Relaxed structures from a DFT study of Al in place of Zr paired with a vacancy of O at the 180° domain wall on (100) in polar orthorhombic (Pca21) ZrO2

They can include metastable forms and reference structures, such as a clean host or a free molecule. Learned potentials proposed many of the starting structures, and made any amorphous part.

The defect with the wall at one place (AlO127Zr63, charge +1), relaxed in r2SCAN+rVV10:
191
Lattice="5.0826 5.0604 0 -5.0826 5.0604 0 -0.0706 -0.079 42.0612" pbc="T T T"
Zr 0.088 4.965 0.16
Zr 0.088 10.026 0.16
O -2.799 5.824 0.611
O 2.284 5.824 0.611
O -1.251 3.431 1.263
O -1.251 8.491 1.263
O 1.288 3.619 1.372
O 1.288 8.679 1.372
O -0.466 0.78 1.963
O -0.467 5.841 1.963
Zr -2.431 4.914 2.455
Zr 2.652 4.914 2.455
Zr 0.064 2.571 2.787
Zr 0.064 7.632 2.787
O -3.105 6.656 3.273
O 1.978 6.656 3.273
O -1.184 3.944 3.876
O 3.899 3.944 3.876
O -3.728 3.926 4.026
O 1.355 3.926 4.026
O -0.598 1.569 4.568
O -0.598 6.63 4.568
Zr -2.461 2.55 5.083
Zr -2.461 7.61 5.083
Zr 0.08 4.904 5.418
Zr 0.08 9.964 5.418
O -3.147 5.894 5.949
O 1.935 5.894 5.949
O -1.186 3.523 6.492
O -1.186 8.584 6.492
O 1.354 3.527 6.674
O 1.355 8.587 6.674
O -0.614 0.827 7.209
O -0.614 5.888 7.209
Zr -2.458 4.892 7.723
Zr 2.624 4.892 7.723
Zr 0.079 2.539 8.052
Zr 0.079 7.599 8.052
O -3.161 6.596 8.602
O 1.922 6.595 8.602
O -1.189 3.899 9.128
O 3.894 3.899 9.129
O -3.727 3.902 9.32
O 1.355 3.903 9.319
O -0.618 1.531 9.851
O -0.618 6.592 9.851
Zr -2.463 2.519 10.362
Zr -2.463 7.58 10.361
Zr 0.076 4.879 10.689
Zr 0.076 9.94 10.69
O -3.161 5.873 11.25
O 1.92 5.874 11.252
O -1.188 3.505 11.768
O -1.188 8.565 11.77
O 1.352 3.497 11.961
O 1.353 8.558 11.964
O -0.622 0.805 12.498
O -0.622 5.865 12.498
Zr -2.462 4.869 12.999
Zr 2.619 4.867 13
Zr 0.078 2.512 13.328
Zr 0.078 7.571 13.329
O -3.166 6.571 13.894
O 1.918 6.568 13.898
O -1.191 3.868 14.41
O -1.191 8.928 14.415
O -3.73 3.879 14.607
O 1.352 3.887 14.601
O -0.618 1.501 15.149
O -0.617 6.567 15.15
Zr -2.464 2.498 15.639
Zr -2.468 7.555 15.639
Zr 0.074 4.851 15.969
Zr 0.077 9.904 15.966
O -3.157 5.839 16.534
O 1.923 5.855 16.553
O -1.19 3.485 17.044
O -1.191 8.539 17.063
O 1.347 3.464 17.219
O 1.346 8.522 17.256
O -0.614 0.764 17.806
O -0.602 5.836 17.828
Zr 2.621 4.846 18.263
Zr -2.468 4.854 18.281
Zr 0.081 2.473 18.59
Zr 0.086 7.555 18.636
O 1.908 6.531 19.246
O -3.162 6.556 19.168
O -1.181 3.836 19.667
O -1.19 8.906 19.723
O 1.379 3.851 19.788
O -3.716 3.858 19.873
O -0.634 1.542 20.514
O -0.572 6.584 20.568
Zr -2.485 2.537 20.974
Zr -2.456 7.539 20.964
Zr 0.175 4.787 21.09
Zr 0.094 9.896 21.234
O -3.053 5.752 21.676
O 1.911 5.84 21.857
O -1.211 3.826 22.35
O 1.282 3.414 22.36
O 1.257 8.415 22.54
O -1.207 8.566 22.45
O -0.164 0.638 23.115
Zr -2.685 4.917 23.547
Zr 2.651 4.929 23.564
Zr -0.003 2.552 23.858
Al 0.024 8.118 23.952
O -2.754 6.769 24.212
O 3.007 6.81 24.274
O 1.247 4.152 24.875
O 3.804 3.856 25.031
O -1.311 4.038 24.965
O -3.903 4.109 24.993
O 0.307 6.699 25.048
O 0.311 1.799 25.742
Zr 2.378 2.64 26.11
Zr -2.563 2.689 26.092
Zr -0.069 5.109 26.333
Zr 4.956 5.005 26.505
O 3.007 5.94 26.868
O -1.99 5.984 26.861
O 1.165 3.643 27.484
O 1.17 8.636 27.488
O -1.354 3.651 27.599
O -1.379 8.72 27.677
O 0.557 6.042 28.082
O 0.589 0.905 28.214
Zr -2.626 4.981 28.723
Zr 2.408 5 28.733
Zr -0.097 2.656 29.047
Zr -0.103 7.72 29.071
O -1.958 6.704 29.545
O 3.125 6.726 29.523
O -3.912 4.026 30.112
O 1.153 4.027 30.101
O -1.373 4.008 30.268
O 3.698 4.006 30.294
O 0.577 1.658 30.814
O 0.604 6.686 30.783
Zr -2.639 2.634 31.359
Zr 2.434 2.628 31.366
Zr -0.102 4.99 31.699
Zr 4.98 4.996 31.694
O -1.95 5.977 32.196
O 3.127 5.978 32.194
O 1.162 3.608 32.738
O 1.162 8.662 32.734
O -1.376 3.611 32.917
O -1.378 8.673 32.925
O 0.591 5.976 33.446
O 0.593 0.912 33.452
Zr -2.647 4.969 34.003
Zr 2.437 4.971 34.002
Zr -0.108 2.617 34.334
Zr -0.109 7.68 34.332
O -1.956 6.683 34.84
O 3.128 6.685 34.839
O -3.922 3.986 35.38
O 1.161 3.986 35.379
O -1.382 3.987 35.558
O 3.701 3.987 35.56
O 0.577 1.618 36.103
O 0.579 6.677 36.101
Zr -2.648 2.607 36.637
Zr 2.434 2.607 36.637
Zr -0.107 4.961 36.972
Zr 4.975 4.961 36.973
O -1.972 5.94 37.482
O 3.111 5.941 37.482
O 1.16 3.584 38.026
O 1.16 8.644 38.026
O -1.385 3.566 38.175
O -1.385 8.627 38.176
O 0.535 0.854 38.778
O 0.535 5.915 38.777
Zr -2.633 4.939 39.268
Zr 2.45 4.939 39.268
Zr -0.139 2.597 39.6
Zr -0.139 7.657 39.6
O -2.105 6.731 40.087
O 2.978 6.731 40.087
O -3.857 3.891 40.68
O 1.226 3.891 40.68
O -1.318 4.081 40.788
O 3.765 4.081 40.788
O 0.226 1.686 41.44
O 0.226 6.747 41.44
Zr -2.657 2.545 41.895
Zr 2.426 2.545 41.895

The defect with the wall at one place (AlO127Zr63, charge +1), relaxed in r2SCAN+rVV10:
191
Lattice="5.0826 5.0604 0 -5.0826 5.0604 0 -0.0706 -0.079 42.0612" pbc="T T T"
Zr 0.109 4.942 0.164
Zr 0.109 10.002 0.164
O -2.777 5.801 0.607
O 2.306 5.801 0.607
O -1.233 3.416 1.265
O -1.233 8.476 1.264
O 1.308 3.601 1.371
O 1.308 8.662 1.371
O -0.448 0.765 1.962
O -0.448 5.825 1.962
Zr -2.419 4.906 2.455
Zr 2.664 4.906 2.455
Zr 0.075 2.56 2.784
Zr 0.075 7.621 2.784
O -3.093 6.651 3.266
O 1.989 6.651 3.266
O -1.175 3.94 3.872
O 3.907 3.94 3.872
O -3.722 3.923 4.019
O 1.361 3.923 4.019
O -0.594 1.569 4.561
O -0.594 6.63 4.561
Zr -2.458 2.552 5.077
Zr -2.458 7.612 5.077
Zr 0.08 4.904 5.41
Zr 0.081 9.964 5.41
O -3.15 5.899 5.936
O 1.932 5.899 5.936
O -1.191 3.531 6.484
O -1.191 8.591 6.484
O 1.35 3.534 6.663
O 1.35 8.594 6.663
O -0.621 0.836 7.195
O -0.621 5.897 7.196
Zr -2.469 4.909 7.712
Zr 2.613 4.908 7.712
Zr 0.065 2.552 8.039
Zr 0.065 7.613 8.039
O -3.175 6.613 8.585
O 1.908 6.613 8.585
O -1.205 3.919 9.114
O 3.878 3.92 9.114
O -3.746 3.922 9.305
O 1.337 3.923 9.303
O -0.641 1.555 9.832
O -0.641 6.615 9.832
Zr -2.485 2.545 10.346
Zr -2.485 7.606 10.345
Zr 0.051 4.903 10.67
Zr 0.051 9.964 10.672
O -3.193 5.904 11.229
O 1.886 5.905 11.231
O -1.219 3.538 11.748
O -1.218 8.597 11.747
O 1.322 3.53 11.943
O 1.323 8.592 11.949
O -0.66 0.842 12.469
O -0.66 5.9 12.471
Zr -2.499 4.91 12.981
Zr 2.583 4.908 12.98
Zr 0.035 2.551 13.304
Zr 0.037 7.607 13.306
O -3.218 6.605 13.873
O 1.871 6.604 13.877
O -1.233 3.911 14.383
O 3.851 3.909 14.379
O -3.773 3.914 14.595
O 1.306 3.929 14.585
O -0.682 1.544 15.109
O -0.679 6.606 15.115
Zr -2.511 2.542 15.617
Zr -2.517 7.602 15.616
Zr 0.018 4.902 15.943
Zr 0.025 9.957 15.936
O -3.227 5.903 16.519
O 1.834 5.927 16.537
O -1.25 3.549 17.012
O -1.245 8.602 17.005
O 1.293 3.522 17.208
O 1.29 8.594 17.265
O -0.712 0.848 17.736
O -0.696 5.908 17.794
Zr 2.562 4.903 18.235
Zr -2.533 4.918 18.274
Zr -0.001 2.532 18.553
Zr 0.026 7.612 18.607
O -3.29 6.575 19.174
O 1.806 6.564 19.249
O -1.253 3.894 19.63
O 3.845 3.901 19.608
O 1.308 3.909 19.791
O -3.784 3.894 19.945
O -0.753 1.585 20.412
O -0.74 6.616 20.518
Zr 2.536 2.551 20.923
Zr -2.54 2.564 20.97
Zr 0.086 4.876 21.063
Zr -0.02 9.981 21.245
O -3.241 5.909 21.841
O 1.662 6.012 21.892
O 3.676 3.743 22.17
O -1.307 3.898 22.318
O 1.221 3.561 22.406
O 1.101 8.606 22.681
O -0.751 0.999 22.995
Zr 2.558 4.96 23.53
Zr -2.692 4.928 23.627
Zr 0.017 2.651 23.854
Al 0.4 7.849 24.224
O -3.182 6.738 24.343
O 2.007 6.793 24.467
O -1.309 3.94 24.914
O 3.89 3.919 24.873
O 1.269 4.129 25.002
O -0.499 6.592 25.103
O -3.818 4.083 25.175
O -0.304 1.783 25.718
Zr 2.638 2.63 26.053
Zr -2.372 2.571 26.227
Zr -0.082 4.997 26.413
Zr 4.989 4.978 26.53
O 2.926 5.743 26.91
O -2.139 5.872 26.915
O 1.306 3.437 27.53
O 1.322 8.48 27.593
O -1.225 8.619 27.638
O -1.21 3.663 27.668
O 0.549 5.912 28.114
O 0.553 0.791 28.252
Zr -2.586 4.93 28.769
Zr 2.483 4.879 28.76
Zr -0.005 2.583 29.092
Zr 0.001 7.642 29.108
O 3.155 6.66 29.517
O -1.909 6.658 29.571
O 1.219 3.967 30.149
O -3.849 3.972 30.177
O -1.306 3.928 30.299
O 3.775 3.937 30.29
O 0.646 1.589 30.842
O 0.662 6.619 30.815
Zr -2.572 2.565 31.38
Zr 2.507 2.565 31.392
Zr -0.044 4.917 31.729
Zr -0.036 9.983 31.725
O -1.896 5.908 32.218
O 3.185 5.905 32.207
O 1.222 3.538 32.767
O 1.224 8.589 32.769
O -1.318 3.547 32.938
O -1.317 8.608 32.935
O 0.644 0.847 33.475
O 0.642 5.91 33.471
Zr -2.591 4.909 34.025
Zr 2.493 4.913 34.02
Zr -0.053 2.559 34.354
Zr -0.053 7.62 34.353
O -1.909 6.632 34.855
O 3.173 6.633 34.854
O -3.874 3.937 35.401
O 1.209 3.937 35.398
O -1.332 3.934 35.571
O 3.751 3.936 35.569
O 0.623 1.571 36.121
O 0.624 6.63 36.119
Zr -2.604 2.563 36.652
Zr 2.479 2.563 36.651
Zr -0.065 4.915 36.987
Zr -0.066 9.975 36.987
O -1.932 5.896 37.492
O 3.15 5.895 37.492
O 1.198 3.542 38.039
O 1.198 8.601 38.04
O -1.348 3.526 38.184
O -1.348 8.587 38.183
O 0.567 0.815 38.789
O 0.567 5.875 38.789
Zr -2.599 4.905 39.278
Zr 2.483 4.905 39.278
Zr -0.106 2.56 39.608
Zr -0.106 7.621 39.608
O -2.08 6.703 40.092
O 3.003 6.703 40.092
O -3.831 3.864 40.686
O 1.252 3.864 40.686
O -1.29 4.051 40.79
O 3.792 4.051 40.79
O 0.247 1.664 41.449
O 0.247 6.725 41.449
Zr -2.632 2.523 41.898
Zr 2.45 2.523 41.899

The defect with the wall at one place (AlO127Zr63, charge +1), relaxed in r2SCAN+rVV10:
191
Lattice="5.0826 5.0604 0 -5.0826 5.0604 0 -0.0706 -0.079 42.0612" pbc="T T T"
Zr -4.974 4.953 0.163
Zr 0.108 4.953 0.163
O -2.779 5.811 0.606
O 2.304 5.811 0.606
O -1.231 3.423 1.262
O -1.231 8.484 1.262
O 1.309 3.61 1.37
O 1.309 8.67 1.37
O -0.448 0.772 1.961
O -0.448 5.832 1.961
Zr -2.415 4.91 2.453
Zr 2.668 4.91 2.453
Zr 0.08 2.565 2.782
Zr 0.08 7.626 2.782
O -3.089 6.654 3.264
O 1.994 6.654 3.264
O -1.169 3.942 3.869
O 3.914 3.942 3.869
O -3.715 3.924 4.015
O 1.368 3.925 4.015
O -0.586 1.569 4.558
O -0.586 6.63 4.558
Zr -2.45 2.55 5.073
Zr -2.45 7.611 5.073
Zr 0.09 4.903 5.407
Zr 0.09 9.964 5.407
O -3.138 5.895 5.932
O 1.944 5.895 5.932
O -1.178 3.526 6.479
O -1.177 8.586 6.479
O 1.363 3.529 6.656
O 1.363 8.59 6.657
O -0.607 0.83 7.191
O -0.607 5.89 7.191
Zr -2.454 4.899 7.707
Zr 2.629 4.899 7.706
Zr 0.082 2.544 8.033
Zr 0.082 7.605 8.034
O -3.158 6.604 8.579
O 1.925 6.604 8.579
O -1.186 3.909 9.107
O 3.897 3.909 9.108
O -3.725 3.911 9.297
O 1.357 3.912 9.295
O -0.62 1.543 9.825
O -0.619 6.603 9.825
Zr -2.464 2.53 10.339
Zr -2.464 7.591 10.339
Zr 0.074 4.89 10.663
Zr 0.074 9.951 10.665
O -3.167 5.887 11.222
O 1.912 5.889 11.223
O -1.192 3.52 11.739
O -1.191 8.579 11.739
O 1.349 3.513 11.934
O 1.349 8.575 11.94
O -0.634 0.823 12.46
O -0.634 5.881 12.463
Zr -2.47 4.888 12.972
Zr 2.612 4.886 12.971
Zr 0.066 2.53 13.294
Zr 0.069 7.586 13.296
O -3.188 6.581 13.864
O 1.901 6.582 13.867
O -1.201 3.887 14.372
O 3.884 3.886 14.369
O -3.738 3.889 14.587
O 1.34 3.904 14.575
O -0.648 1.518 15.097
O -0.646 6.58 15.104
Zr -2.475 2.515 15.608
Zr -2.482 7.575 15.606
Zr 0.054 4.878 15.932
Zr 0.061 9.931 15.925
O -3.191 5.876 16.512
O 1.871 5.898 16.524
O -1.21 3.52 16.996
O -1.203 8.57 16.993
O 1.335 3.495 17.197
O 1.33 8.568 17.261
O -0.677 0.817 17.717
O -0.659 5.879 17.783
Zr 2.605 4.868 18.223
Zr -2.49 4.884 18.267
Zr 0.043 2.497 18.533
Zr 0.069 7.578 18.598
O -3.25 6.536 19.167
O 1.845 6.526 19.225
O -1.205 3.854 19.608
O -1.193 8.925 19.596
O 1.35 3.869 19.79
O -3.736 3.844 19.959
O -0.706 1.535 20.372
O -0.713 6.574 20.512
Zr -2.512 7.575 20.919
Zr -2.475 2.495 20.953
Zr 0.12 4.836 21.054
Zr 0.019 9.936 21.237
O -3.209 5.883 21.849
O 1.698 5.971 21.858
O 3.694 3.72 22.149
O -1.295 3.85 22.285
O 1.241 3.547 22.436
O 1.078 8.603 22.734
O -0.761 1.022 22.933
Zr 2.614 4.95 23.538
Zr -2.662 4.857 23.611
Zr 0.049 2.611 23.864
Al 0.381 7.821 24.292
O -3.22 6.635 24.384
O 1.929 6.716 24.421
O -1.064 9.025 24.841
O -1.172 4.016 24.887
O 1.405 3.979 25.064
O -3.687 3.946 25.234
O -0.549 6.641 25.347
O -0.569 1.641 25.671
Zr -2.387 7.68 26.094
Zr -2.38 2.581 26.247
Zr -4.961 5.002 26.549
Zr 0.132 4.982 26.471
O -3.037 5.946 26.971
O 2.005 5.915 26.988
O -1.143 8.664 27.516
O -1.128 3.635 27.556
O -3.682 3.587 27.733
O 1.392 3.566 27.652
O -0.448 5.961 28.239
O -0.454 0.858 28.348
Zr -2.416 4.99 28.797
Zr 2.648 4.956 28.803
Zr 0.179 2.646 29.118
Zr 0.158 7.703 29.129
O -2.771 6.841 29.503
O 2.288 6.814 29.504
O -1.233 3.877 30.228
O 3.843 3.877 30.238
O 1.298 4.196 30.247
O -3.776 4.2 30.266
O 0.287 1.767 30.987
O 0.257 6.812 30.977
Zr -2.623 2.623 31.413
Zr 2.463 2.615 31.426
Zr -0.061 4.962 31.748
Zr -0.055 10.033 31.742
O 3.029 5.889 32.147
O -2.055 5.881 32.152
O 1.216 3.538 32.82
O 1.214 8.593 32.82
O -1.327 3.594 32.93
O -1.327 8.658 32.932
O 0.57 0.84 33.517
O 0.567 5.901 33.515
Zr -2.619 4.934 34.033
Zr 2.465 4.938 34.029
Zr -0.072 2.593 34.363
Zr -0.073 7.655 34.362
O -1.955 6.676 34.83
O 3.129 6.677 34.832
O -3.889 3.97 35.424
O 1.195 3.97 35.422
O -1.348 3.962 35.57
O 3.735 3.962 35.569
O 0.592 1.605 36.132
O 0.592 6.665 36.132
Zr -2.621 2.586 36.655
Zr 2.462 2.587 36.654
Zr -0.076 4.936 36.992
Zr -0.077 9.997 36.992
O -1.954 5.912 37.484
O 3.129 5.912 37.485
O 1.189 3.558 38.048
O 1.189 8.618 38.049
O -1.357 3.545 38.182
O -1.357 8.605 38.183
O 0.554 0.829 38.793
O 0.554 5.889 38.793
Zr -2.607 4.921 39.279
Zr 2.475 4.92 39.279
Zr -0.112 2.578 39.609
Zr -0.113 7.639 39.61
O -2.086 6.718 40.089
O 2.997 6.718 40.089
O -3.834 3.877 40.688
O 1.249 3.877 40.688
O -1.294 4.066 40.79
O 3.789 4.066 40.79
O 0.242 1.677 41.449
O 0.242 6.737 41.448
Zr -2.634 2.533 41.899
Zr 2.449 2.533 41.899
